Relaxed surfaces of NdBi2 (Cmcm)

Miller indices refer to the conventional cell with roughly a = 4.7 Å, b = 17.3 Å, c = 4.5 Å. A slab's termination, or an adsorbate's site, needn't be the most stable one. Unless it was free, the lattice is the bulk crystal's, which may come from another functional.

A (021) slab (16 Bi and 8 Nd atoms), relaxed in r2SCAN+rVV10:
24
Lattice="4.5843 0 0 2.2921 9.8206 0 0 0 30.9196" pbc="T T F"
Bi 4.582 6.565 8.088
Bi 4.583 2.228 8.284
Nd 2.29 8.714 9.324
Nd 2.291 4.539 9.573
Bi 2.291 1.284 10.238
Bi 4.584 7.148 11.032
Bi 4.583 3.889 11.868
Bi 4.584 0.149 12.413
Nd 2.292 6.555 13.298
Nd 2.292 2.3 13.64
Bi 4.585 8.793 14.453
Bi 4.585 4.92 14.924
Bi 4.583 1.699 15.996
Bi 2.292 7.646 16.467
Nd 2.292 4.318 17.28
Nd 2.293 0.064 17.621
Bi 4.585 6.47 18.507
Bi 4.586 2.73 19.052
Bi 2.292 9.292 19.887
Bi 2.293 5.334 20.681
Nd 2.293 2.08 21.346
Nd 4.586 7.725 21.595
Bi 4.585 4.39 22.635
Bi 4.587 0.054 22.832

A (131) slab (20 Bi and 10 Nd atoms), relaxed in r2SCAN+rVV10:
30
Lattice="6.5062 0 0 1.661 9.9468 0 0 0 27.1849" pbc="T T F"
Bi 7.32 5.423 7.625
Bi 5.538 9.386 7.787
Bi 5.574 2.881 7.857
Bi 2.417 9.221 7.9
Nd 2.307 2.349 8.091
Nd 4.155 6.218 8.238
Nd 5.551 0.76 10.611
Bi 4.087 4.101 10.612
Bi 2.407 7.725 10.687
Bi 5.642 7.776 10.699
Nd 0.791 4.724 10.916
Bi 2.263 1.217 10.984
Bi 0.795 2.618 13.445
Nd 3.947 9.129 13.438
Bi 5.63 6.17 13.52
Nd 4.036 3.158 13.746
Bi 2.353 6.116 13.665
Bi 7.188 9.668 13.74
Bi 4.059 1.123 16.201
Nd 7.193 7.563 16.269
Bi 2.341 4.511 16.486
Bi 5.576 4.561 16.498
Nd 0.771 1.58 16.574
Bi 3.896 8.186 16.573
Nd 3.829 6.069 18.947
Nd 5.677 9.938 19.094
Bi 5.566 3.066 19.285
Bi 2.409 9.406 19.327
Bi 2.445 2.901 19.397
Bi 7.17 6.863 19.56

A (001) slab (24 Bi and 12 Nd atoms), relaxed in r2SCAN+rVV10:
36
Lattice="4.5843 0 0 0 17.3355 0 0 0 29.3704" pbc="T T F"
Bi 0 9.24 7.813
Bi 0 4.192 7.851
Nd 2.292 6.821 8.113
Bi 0 13.078 9.918
Nd 2.292 10.459 9.986
Bi 2.292 4.269 10.073
Bi 2.292 16.733 10.09
Nd 0 1.815 10.296
Bi 0 7.424 10.253
Bi 2.292 13.007 12.126
Nd 0 15.564 12.226
Bi 0 9.954 12.255
Bi 0 4.347 12.508
Nd 2.292 6.862 12.522
Bi 2.292 1.204 12.555
Nd 2.292 10.492 14.529
Bi 0 13.029 14.536
Bi 2.292 16.145 14.578
Nd 0 1.824 14.842
Bi 2.292 4.362 14.834
Bi 0 7.477 14.793
Bi 0 9.872 16.816
Nd 0 15.53 16.848
Bi 2.292 13.014 16.862
Bi 2.292 1.286 17.116
Nd 2.292 6.896 17.144
Bi 0 4.339 17.244
Nd 2.292 10.483 19.075
Bi 2.292 16.091 19.117
Bi 0 8.066 19.281
Bi 0 12.937 19.298
Nd 0 1.791 19.384
Bi 2.292 4.411 19.452
Nd 0 15.489 21.257
Bi 2.292 12.86 21.52
Bi 2.292 0.572 21.558

A (010) slab (8 Bi and 4 Nd atoms), relaxed in r2SCAN+rVV10 with the first 4 atoms held:
12
Lattice="4.5843 0 0 0 4.6168 0 0 0 30.2992" pbc="T T F"
Bi 0 3.463 13.305
Nd 2.292 1.154 13.871
Bi 0 1.154 16.428
Bi 2.292 3.463 16.429
Bi 2.292 1.154 7.81
Bi 0 3.463 7.888
Nd 2.292 3.463 10.443
Bi 0 1.154 10.877
Nd 0 3.463 18.972
Bi 2.292 1.154 19.74
Nd 0 1.154 22.301
Bi 2.292 3.463 22.602
